Relaxed structures: amorphous La0.6Si0.4O1.24N0.31 on 4H-SiC

The learned potential PET-MAD made the insulator by melting and quenching. DFT then relaxed each cell, the stacks only partly.

A periodic stack with two interfaces, and hydrogen caps where the channel is cut (C120H24La21N13O52Si134), relaxed in r2SCAN:
364
Lattice="9.2284 5.328 0 -9.2284 5.328 0 0 0 45.2233" pbc="T T T"
Si -1.558 2.703 0.004
Si 3.117 5.336 -0.003
Si 1.588 8.023 0.023
Si 0.053 10.623 0.021
Si 0.037 5.341 0.069
Si -6.138 5.357 0.136
Si -3.018 5.368 0.08
Si -1.503 8.006 0.123
C -3.076 1.791 0.601
C -0.009 1.777 0.603
C 3.074 1.817 0.593
C 1.561 4.443 0.597
C -4.569 4.493 0.643
C 4.653 4.45 0.568
C 7.71 4.454 0.612
C -3.079 7.139 0.633
C 3.114 7.125 0.593
C -7.649 4.438 0.715
C -1.506 4.469 0.67
C 0.052 7.121 0.656
Si -0.002 1.774 2.498
Si 3.074 1.791 2.501
Si -4.601 4.446 2.534
Si -1.533 4.441 2.539
Si 1.542 4.435 2.506
Si 4.628 4.441 2.474
Si 7.687 4.448 2.505
Si -3.086 7.114 2.523
Si 0.015 7.108 2.538
Si 3.086 7.106 2.501
Si 6.149 7.097 2.487
Si 1.541 9.764 2.556
C -1.538 0.888 3.142
C 1.538 0.888 3.142
C -6.152 3.552 3.142
C -3.076 3.552 3.142
C 0 3.552 3.142
C 3.076 3.552 3.142
C 6.152 3.552 3.142
C -4.614 6.216 3.142
C -1.538 6.216 3.142
C 1.538 6.216 3.142
C 4.614 6.216 3.142
C 0 8.88 3.142
Si -1.538 0.888 5.036
Si 1.538 0.888 5.036
Si -6.152 3.552 5.036
Si -3.076 3.552 5.036
Si 0 3.552 5.036
Si 3.076 3.552 5.036
Si 6.152 3.552 5.036
Si -4.614 6.216 5.036
Si -1.538 6.216 5.036
Si 1.538 6.216 5.036
Si 4.614 6.216 5.036
Si 0 8.88 5.036
C -3.076 1.776 5.666
C 0 1.776 5.666
C 3.076 1.776 5.666
C -7.69 4.44 5.666
C -4.614 4.44 5.666
C -1.538 4.44 5.666
C 1.538 4.44 5.666
C 4.614 4.44 5.666
C 7.69 4.44 5.666
C -3.076 7.104 5.666
C 0 7.104 5.666
C 3.076 7.104 5.666
Si -3.076 1.776 7.554
Si 0 1.776 7.554
Si 3.076 1.776 7.554
Si -7.69 4.44 7.554
Si -4.614 4.44 7.554
Si -1.538 4.44 7.554
Si 1.538 4.44 7.554
Si 4.614 4.44 7.554
Si 7.69 4.44 7.554
Si -3.076 7.104 7.554
Si 0 7.104 7.554
Si 3.076 7.104 7.554
C 0 0 8.178
C -4.614 2.664 8.178
C -1.538 2.664 8.178
C 1.538 2.664 8.178
C 4.614 2.664 8.178
C -6.152 5.328 8.178
C -3.076 5.328 8.178
C 0 5.328 8.178
C 3.076 5.328 8.178
C 6.152 5.328 8.178
C -1.538 7.992 8.178
C 1.538 7.992 8.178
Si 0 0 10.071
Si -4.614 2.664 10.071
Si -1.538 2.664 10.071
Si 1.538 2.664 10.071
Si 4.614 2.664 10.071
Si -6.152 5.328 10.071
Si -3.076 5.328 10.071
Si 0 5.328 10.071
Si 3.076 5.328 10.071
Si 6.152 5.328 10.071
Si -1.538 7.992 10.071
Si 1.538 7.992 10.071
C -3.076 1.776 10.702
C 0 1.776 10.702
C 3.076 1.776 10.702
C -7.69 4.44 10.702
C -4.614 4.44 10.702
C -1.538 4.44 10.702
C 1.538 4.44 10.702
C 4.614 4.44 10.702
C 7.69 4.44 10.702
C -3.076 7.104 10.702
C 0 7.104 10.702
C 3.076 7.104 10.702
H -3.076 1.776 11.772
H 0 1.776 11.772
H 3.076 1.776 11.772
H -7.69 4.44 11.772
H -4.614 4.44 11.772
H -1.538 4.44 11.772
H 1.538 4.44 11.772
H 4.614 4.44 11.772
H 7.69 4.44 11.772
H -3.076 7.104 11.772
H 0 7.104 11.772
H 3.076 7.104 11.772
H -3.076 1.776 15.632
H 0 1.776 15.632
H 3.076 1.776 15.632
H -7.69 4.44 15.632
H -4.614 4.44 15.632
H -1.538 4.44 15.632
H 1.538 4.44 15.632
H 4.614 4.44 15.632
H 7.69 4.44 15.632
H -3.076 7.104 15.632
H 0 7.104 15.632
H 3.076 7.104 15.632
C -3.076 1.776 16.702
C 0 1.776 16.702
C 3.076 1.776 16.702
C -7.69 4.44 16.702
C -4.614 4.44 16.702
C -1.538 4.44 16.702
C 1.538 4.44 16.702
C 4.614 4.44 16.702
C 7.69 4.44 16.702
C -3.076 7.104 16.702
C 0 7.104 16.702
C 3.076 7.104 16.702
Si 0 0 17.333
Si -4.614 2.664 17.333
Si -1.538 2.664 17.333
Si 1.538 2.664 17.333
Si 4.614 2.664 17.333
Si -6.152 5.328 17.333
Si -3.076 5.328 17.333
Si 0 5.328 17.333
Si 3.076 5.328 17.333
Si 6.152 5.328 17.333
Si -1.538 7.992 17.333
Si 1.538 7.992 17.333
C 0 0 19.227
C -4.614 2.664 19.227
C -1.538 2.664 19.227
C 1.538 2.664 19.227
C 4.614 2.664 19.227
C -6.152 5.328 19.227
C -3.076 5.328 19.227
C 0 5.328 19.227
C 3.076 5.328 19.227
C 6.152 5.328 19.227
C -1.538 7.992 19.227
C 1.538 7.992 19.227
Si -3.076 1.776 19.85
Si 0 1.776 19.85
Si 3.076 1.776 19.85
Si -7.69 4.44 19.85
Si -4.614 4.44 19.85
Si -1.538 4.44 19.85
Si 1.538 4.44 19.85
Si 4.614 4.44 19.85
Si 7.69 4.44 19.85
Si -3.076 7.104 19.85
Si 0 7.104 19.85
Si 3.076 7.104 19.85
C -3.076 1.776 21.738
C 0 1.776 21.738
C 3.076 1.776 21.738
C -7.69 4.44 21.738
C -4.614 4.44 21.738
C -1.538 4.44 21.738
C 1.538 4.44 21.738
C 4.614 4.44 21.738
C 7.69 4.44 21.738
C -3.076 7.104 21.738
C 0 7.104 21.738
C 3.076 7.104 21.738
Si -1.538 0.888 22.369
Si 1.538 0.888 22.369
Si -6.152 3.552 22.369
Si -3.076 3.552 22.369
Si 0 3.552 22.369
Si 3.076 3.552 22.369
Si 6.152 3.552 22.369
Si -4.614 6.216 22.369
Si -1.538 6.216 22.369
Si 1.538 6.216 22.369
Si 4.614 6.216 22.369
Si 0 8.88 22.369
C -1.538 0.888 24.262
C 1.538 0.888 24.262
C -6.152 3.552 24.262
C -3.076 3.552 24.262
C 0 3.552 24.262
C 3.076 3.552 24.262
C 6.152 3.552 24.262
C -4.614 6.216 24.262
C -1.538 6.216 24.262
C 1.538 6.216 24.262
C 4.614 6.216 24.262
C 0 8.88 24.262
Si -3.071 1.775 24.884
Si -0.009 1.771 24.889
Si 3.062 1.769 24.904
Si -4.603 4.424 24.922
Si -1.545 4.437 24.92
Si 1.529 4.448 24.852
Si 4.607 4.426 24.855
Si -3.08 7.094 24.925
Si -0.008 7.112 24.897
Si 3.075 7.101 24.866
Si -1.536 9.758 24.887
Si 1.533 9.767 24.885
C 4.578 4.388 26.715
C 1.497 4.466 26.704
C 3.064 7.069 26.721
C 3.011 1.744 26.817
C -0.034 1.757 26.768
C -1.553 4.427 26.839
C -0.031 7.132 26.786
C 6.162 7.067 26.763
C -1.552 9.735 26.787
C 1.52 9.748 26.759
C -4.595 4.374 26.852
C -3.113 7.072 26.858
Si 1.445 2.731 27.35
Si 3.031 5.29 27.286
Si 6.12 5.271 27.262
Si 4.54 2.628 27.424
Si -6.159 5.246 27.386
Si -0.009 5.366 27.387
Si 4.605 7.867 27.438
Si 1.559 7.971 27.363
Si -0.015 10.64 27.407
Si -1.546 2.636 27.457
Si -3.081 5.297 27.538
Si -1.583 7.978 27.477
O 1.264 2.991 28.945
O 3.145 5.218 28.935
O 5.921 5.179 28.931
O -6.108 5.106 29.021
O -0.001 5.543 29
O 1.706 7.987 28.983
O -1.555 2.617 29.119
O 4.396 2.582 29.067
O 9.178 5.311 29.05
N 4.632 7.483 29.131
O -3.047 5.288 29.239
O -1.666 8.03 29.158
Si 4.481 5.865 29.573
La 2.07 1.411 30.174
La 0.275 8.315 30.502
La -4.692 3.917 30.63
La -1.052 4.619 30.601
La 7.389 6.116 30.596
La -3.519 7.694 30.793
O 4.7 5.354 31.079
O -8.766 5.495 31.54
N -5.334 5.997 31.614
O 0.038 6.356 31.742
O -2.678 2.605 31.955
O -2.075 9.445 32.252
O -2.649 5.833 32.541
O 2.753 2.849 32.566
O 3.976 7.674 32.626
La 3.018 5.239 32.86
Si -5.938 6.704 32.981
Si -8.575 5.119 33.084
Si -3.7 2.341 33.245
O 0.967 8.87 33.252
O -7.288 5.95 33.732
Si 7.107 4.819 33.772
Si -3.449 5.406 33.917
O 8.574 5.665 33.88
La -0.711 6.999 33.887
N 5.855 6.054 33.963
O -4.835 6.408 34.202
N -3.739 3.763 34.253
O 1.248 5.503 34.346
O 4.041 4.184 34.671
O -2.023 8.938 34.841
La 2.906 8.86 34.877
O -2.547 5.985 35.147
Si 4.739 5.542 35.281
O 3.703 6.804 35.321
La 0.873 1.577 35.993
Si 0.975 5.287 35.971
O 0.022 3.949 36.065
O 0.087 6.67 36.212
O -1.541 1.588 36.336
La -4.316 7.794 36.441
N -7.784 4.582 36.543
La -2.279 3.962 36.569
N 5.418 5.08 36.737
O 2.167 5.138 37.021
O 2.737 1.808 37.269
Si 6.555 6.208 37.271
O -4.311 5.385 37.512
La -0.307 8.541 37.471
N -3.541 2.157 38.005
O -2.581 7.189 38.182
O 7.493 5.347 38.364
La -6.451 5.033 38.54
La 3.481 6.113 38.579
Si -3.318 5.866 38.814
O 1.516 8.076 38.84
N -2.396 4.464 39.121
Si -3.121 2.977 39.43
Si 6.88 5.469 39.893
O -4.41 6.255 39.999
O -2.175 1.816 40.281
N 5.335 4.951 40.279
O -4.472 3.088 40.375
O 8.034 4.734 40.783
N 2.462 5.791 40.781
La 0.987 7.533 40.991
N -7.066 4.483 41.342
O -1.398 6.564 41.489
La -4.651 4.923 41.914
La -2.869 8.738 41.929
La 2.635 3.843 41.956
La 4.589 6.577 42.075
La -0.678 1.4 42.289
Si -7.533 4.496 42.951
Si -1.398 6.213 43.031
N 6.301 5.348 43.337
O 1.387 2.697 43.504
O 4.579 2.651 43.451
O -1.618 2.838 43.62
O -4.574 2.987 43.579
O 3.111 5.327 43.584
O -2.789 5.498 43.598
O -0.088 5.457 43.611
O 1.668 8.222 43.569
N 0.274 10.466 43.567
O -6.234 5.265 43.709
O -1.444 7.74 43.697
Si 6.199 5.352 45.048
Si 4.609 2.69 45.117
Si -4.573 2.735 45.197
Si 1.503 2.664 45.152

A periodic stack with two interfaces, and hydrogen caps where the channel is cut (C120H24La21N13O52Si134), relaxed in r2SCAN:
364
Lattice="9.2284 5.328 0 -9.2284 5.328 0 0 0 44.8531" pbc="T T T"
Si -0.021 0.021 0.013
Si 0.01 5.312 0.047
Si 6.16 5.319 0.034
Si 1.511 2.675 0.107
Si 4.621 2.692 0.096
Si -1.553 8.027 0.138
C -4.589 4.442 0.541
C 0.033 7.131 0.517
C -3.063 1.769 0.587
C 3.082 1.788 0.584
C -7.67 4.479 0.579
C 3.058 7.119 0.568
C -0.011 1.785 0.671
C -1.528 4.455 0.652
C 1.538 4.451 0.679
C 4.61 4.465 0.654
C 7.688 4.457 0.7
C -3.081 7.123 0.699
Si -3.071 1.774 2.496
Si -0.006 1.776 2.527
Si -7.679 4.444 2.48
Si -4.612 4.437 2.464
Si -1.538 4.436 2.518
Si 1.537 4.442 2.538
Si 4.613 4.447 2.529
Si 7.688 4.448 2.548
Si -6.151 7.098 2.506
Si 0.015 7.109 2.494
Si 3.07 7.111 2.481
Si -3.081 7.104 2.551
C -1.538 0.888 3.142
C 1.538 0.888 3.142
C -6.152 3.552 3.142
C -3.076 3.552 3.142
C 0 3.552 3.142
C 3.076 3.552 3.142
C 6.152 3.552 3.142
C -4.614 6.216 3.142
C -1.538 6.216 3.142
C 1.538 6.216 3.142
C 4.614 6.216 3.142
C 0 8.88 3.142
Si -1.538 0.888 5.036
Si 1.538 0.888 5.036
Si -6.152 3.552 5.036
Si -3.076 3.552 5.036
Si 0 3.552 5.036
Si 3.076 3.552 5.036
Si 6.152 3.552 5.036
Si -4.614 6.216 5.036
Si -1.538 6.216 5.036
Si 1.538 6.216 5.036
Si 4.614 6.216 5.036
Si 0 8.88 5.036
C -3.076 1.776 5.666
C 0 1.776 5.666
C 3.076 1.776 5.666
C -7.69 4.44 5.666
C -4.614 4.44 5.666
C -1.538 4.44 5.666
C 1.538 4.44 5.666
C 4.614 4.44 5.666
C 7.69 4.44 5.666
C -3.076 7.104 5.666
C 0 7.104 5.666
C 3.076 7.104 5.666
Si -3.076 1.776 7.554
Si 0 1.776 7.554
Si 3.076 1.776 7.554
Si -7.69 4.44 7.554
Si -4.614 4.44 7.554
Si -1.538 4.44 7.554
Si 1.538 4.44 7.554
Si 4.614 4.44 7.554
Si 7.69 4.44 7.554
Si -3.076 7.104 7.554
Si 0 7.104 7.554
Si 3.076 7.104 7.554
C 0 0 8.178
C -4.614 2.664 8.178
C -1.538 2.664 8.178
C 1.538 2.664 8.178
C 4.614 2.664 8.178
C -6.152 5.328 8.178
C -3.076 5.328 8.178
C 0 5.328 8.178
C 3.076 5.328 8.178
C 6.152 5.328 8.178
C -1.538 7.992 8.178
C 1.538 7.992 8.178
Si 0 0 10.071
Si -4.614 2.664 10.071
Si -1.538 2.664 10.071
Si 1.538 2.664 10.071
Si 4.614 2.664 10.071
Si -6.152 5.328 10.071
Si -3.076 5.328 10.071
Si 0 5.328 10.071
Si 3.076 5.328 10.071
Si 6.152 5.328 10.071
Si -1.538 7.992 10.071
Si 1.538 7.992 10.071
C -3.076 1.776 10.702
C 0 1.776 10.702
C 3.076 1.776 10.702
C -7.69 4.44 10.702
C -4.614 4.44 10.702
C -1.538 4.44 10.702
C 1.538 4.44 10.702
C 4.614 4.44 10.702
C 7.69 4.44 10.702
C -3.076 7.104 10.702
C 0 7.104 10.702
C 3.076 7.104 10.702
H -3.076 1.776 11.772
H 0 1.776 11.772
H 3.076 1.776 11.772
H -7.69 4.44 11.772
H -4.614 4.44 11.772
H -1.538 4.44 11.772
H 1.538 4.44 11.772
H 4.614 4.44 11.772
H 7.69 4.44 11.772
H -3.076 7.104 11.772
H 0 7.104 11.772
H 3.076 7.104 11.772
H -3.076 1.776 15.632
H 0 1.776 15.632
H 3.076 1.776 15.632
H -7.69 4.44 15.632
H -4.614 4.44 15.632
H -1.538 4.44 15.632
H 1.538 4.44 15.632
H 4.614 4.44 15.632
H 7.69 4.44 15.632
H -3.076 7.104 15.632
H 0 7.104 15.632
H 3.076 7.104 15.632
C -3.076 1.776 16.702
C 0 1.776 16.702
C 3.076 1.776 16.702
C -7.69 4.44 16.702
C -4.614 4.44 16.702
C -1.538 4.44 16.702
C 1.538 4.44 16.702
C 4.614 4.44 16.702
C 7.69 4.44 16.702
C -3.076 7.104 16.702
C 0 7.104 16.702
C 3.076 7.104 16.702
Si 0 0 17.333
Si -4.614 2.664 17.333
Si -1.538 2.664 17.333
Si 1.538 2.664 17.333
Si 4.614 2.664 17.333
Si -6.152 5.328 17.333
Si -3.076 5.328 17.333
Si 0 5.328 17.333
Si 3.076 5.328 17.333
Si 6.152 5.328 17.333
Si -1.538 7.992 17.333
Si 1.538 7.992 17.333
C 0 0 19.227
C -4.614 2.664 19.227
C -1.538 2.664 19.227
C 1.538 2.664 19.227
C 4.614 2.664 19.227
C -6.152 5.328 19.227
C -3.076 5.328 19.227
C 0 5.328 19.227
C 3.076 5.328 19.227
C 6.152 5.328 19.227
C -1.538 7.992 19.227
C 1.538 7.992 19.227
Si -3.076 1.776 19.85
Si 0 1.776 19.85
Si 3.076 1.776 19.85
Si -7.69 4.44 19.85
Si -4.614 4.44 19.85
Si -1.538 4.44 19.85
Si 1.538 4.44 19.85
Si 4.614 4.44 19.85
Si 7.69 4.44 19.85
Si -3.076 7.104 19.85
Si 0 7.104 19.85
Si 3.076 7.104 19.85
C -3.076 1.776 21.738
C 0 1.776 21.738
C 3.076 1.776 21.738
C -7.69 4.44 21.738
C -4.614 4.44 21.738
C -1.538 4.44 21.738
C 1.538 4.44 21.738
C 4.614 4.44 21.738
C 7.69 4.44 21.738
C -3.076 7.104 21.738
C 0 7.104 21.738
C 3.076 7.104 21.738
Si -1.538 0.888 22.369
Si 1.538 0.888 22.369
Si -6.152 3.552 22.369
Si -3.076 3.552 22.369
Si 0 3.552 22.369
Si 3.076 3.552 22.369
Si 6.152 3.552 22.369
Si -4.614 6.216 22.369
Si -1.538 6.216 22.369
Si 1.538 6.216 22.369
Si 4.614 6.216 22.369
Si 0 8.88 22.369
C -1.538 0.888 24.262
C 1.538 0.888 24.262
C -6.152 3.552 24.262
C -3.076 3.552 24.262
C 0 3.552 24.262
C 3.076 3.552 24.262
C 6.152 3.552 24.262
C -4.614 6.216 24.262
C -1.538 6.216 24.262
C 1.538 6.216 24.262
C 4.614 6.216 24.262
C 0 8.88 24.262
Si -0.003 1.773 24.9
Si 3.07 1.778 24.903
Si -7.687 4.439 24.86
Si -4.614 4.44 24.851
Si -1.543 4.436 24.895
Si 1.543 4.434 24.909
Si 4.608 4.433 24.907
Si -3.072 7.11 24.922
Si -0.001 7.091 24.887
Si 3.073 7.098 24.872
Si 6.154 7.092 24.896
Si -1.538 9.762 24.878
C -4.622 4.432 26.715
C 1.542 9.746 26.732
C -0.018 1.753 26.784
C -1.565 4.426 26.778
C 1.548 4.424 26.793
C 4.601 4.414 26.785
C -6.17 7.083 26.803
C 0.005 7.06 26.793
C 3.071 7.093 26.755
C 6.137 7.055 26.802
C -1.524 9.737 26.761
C -3.07 7.111 26.884
Si -6.167 5.309 27.326
Si 1.55 7.963 27.341
Si 4.602 7.972 27.286
Si 0.008 10.635 27.333
Si 6.15 5.248 27.414
Si -3.097 5.307 27.384
Si -0.004 5.27 27.407
Si -1.489 7.985 27.412
Si -1.574 2.635 27.46
Si 1.521 2.643 27.467
Si 4.559 2.667 27.499
Si 3.087 5.328 27.456
O -4.641 2.852 28.958
O -6.061 5.146 29.021
O 6.244 5.094 29.031
O -3.399 5.227 29.045
O 1.435 8.052 28.991
O 0.132 10.376 28.998
O 4.437 2.665 29.105
O -0.059 5.058 29.055
O 3.153 5.5 29.052
O -1.201 8.107 29.13
N -1.558 2.708 29.155
N 1.335 2.678 29.17
Si -4.704 4.386 29.542
Si -0.138 3.475 29.642
Si 0.203 8.85 29.678
La 5.992 6.679 30.546
La -3.226 8.177 30.767
La 1.24 0.964 30.927
La 2.56 4.487 30.98
O -4.796 4.078 31.133
O 0.183 3.577 31.239
O 0.461 9.135 31.226
O -1.173 0.98 31.461
O 4.777 4.814 31.656
O -3.098 5.916 31.985
O 1.416 6.18 32.079
O -5.778 6.335 32.14
Si -4.526 5.281 32.336
La -0.724 5.257 32.679
O -2.376 8.497 32.777
La 2.812 7.769 32.911
Si -1.114 1.634 32.97
O -1.74 3.123 33.081
O 0.435 1.178 33.315
O -4.703 4.43 33.689
La -0.626 9.439 33.676
O 2.239 3.658 33.887
O 7.068 6.098 33.863
La 5.166 4.339 34.304
N 4.056 6.708 34.423
La -6.599 6.675 34.699
O 1.541 8.715 34.652
O -0.107 4.819 34.763
La -3.183 2.854 35.089
Si 1.312 4.106 35.198
O -1.998 9.246 35.388
O 4.253 2.559 35.781
Si 3.505 6.286 36.005
N 1.118 2.643 36.15
N 2.16 5.244 36.191
Si 1.984 8.902 36.215
O -6.566 5.016 36.449
O -1.623 1.857 36.804
O 3.02 7.733 36.766
N 4.833 5.664 36.876
O -3.588 4.017 37.123
O 0.738 8.787 37.255
Si -0.102 2.335 37.365
La -1.622 9.67 37.457
La 3.354 3.542 37.625
O -1.499 7.169 37.573
La 0.451 6.189 37.898
La -3.299 6.108 38.19
O 0.251 0.985 38.311
N -0.221 3.79 38.273
La 5.61 7.394 38.33
O 5.61 3.265 38.491
La -7.111 4.968 38.895
O -5.777 6.81 39.371
O 6.463 5.431 39.645
Si -0.919 3.816 39.819
Si 5.566 4.085 39.899
O -2.126 2.665 40.132
N -1.865 5.26 40.082
O 3.988 4.437 40.242
O 1.037 6.712 40.154
N -5.865 3.564 40.778
N 0.335 3.375 40.979
O -8.004 5.138 41.085
N -2.869 8.494 41.068
La -1.015 0.84 41.383
La 3.008 6.538 41.428
La 2.918 2.299 41.46
La -0.862 6.766 41.457
La -3.601 4.032 41.77
Si -6.879 4.282 41.99
Si 0.003 3.547 42.6
Si -3.083 8.823 42.661
N -6.092 5.414 42.985
O 1.677 8.291 43.006
N -1.425 2.783 43.099
O 0.06 5.128 43.214
O 6.159 5.059 43.202
O 2.991 5.197 43.226
O -2.845 5.563 43.238
O 4.63 7.777 43.166
O 1.344 2.791 43.304
O 4.769 2.791 43.267
O 9.036 5.335 43.284
O -1.754 8.13 43.351
Si -6.122 5.352 44.7
Si 1.582 8.085 44.728
Si -1.532 2.678 44.812
Si 3.059 5.318 44.833
Si -3.027 5.379 44.842
Si 4.623 7.953 44.783
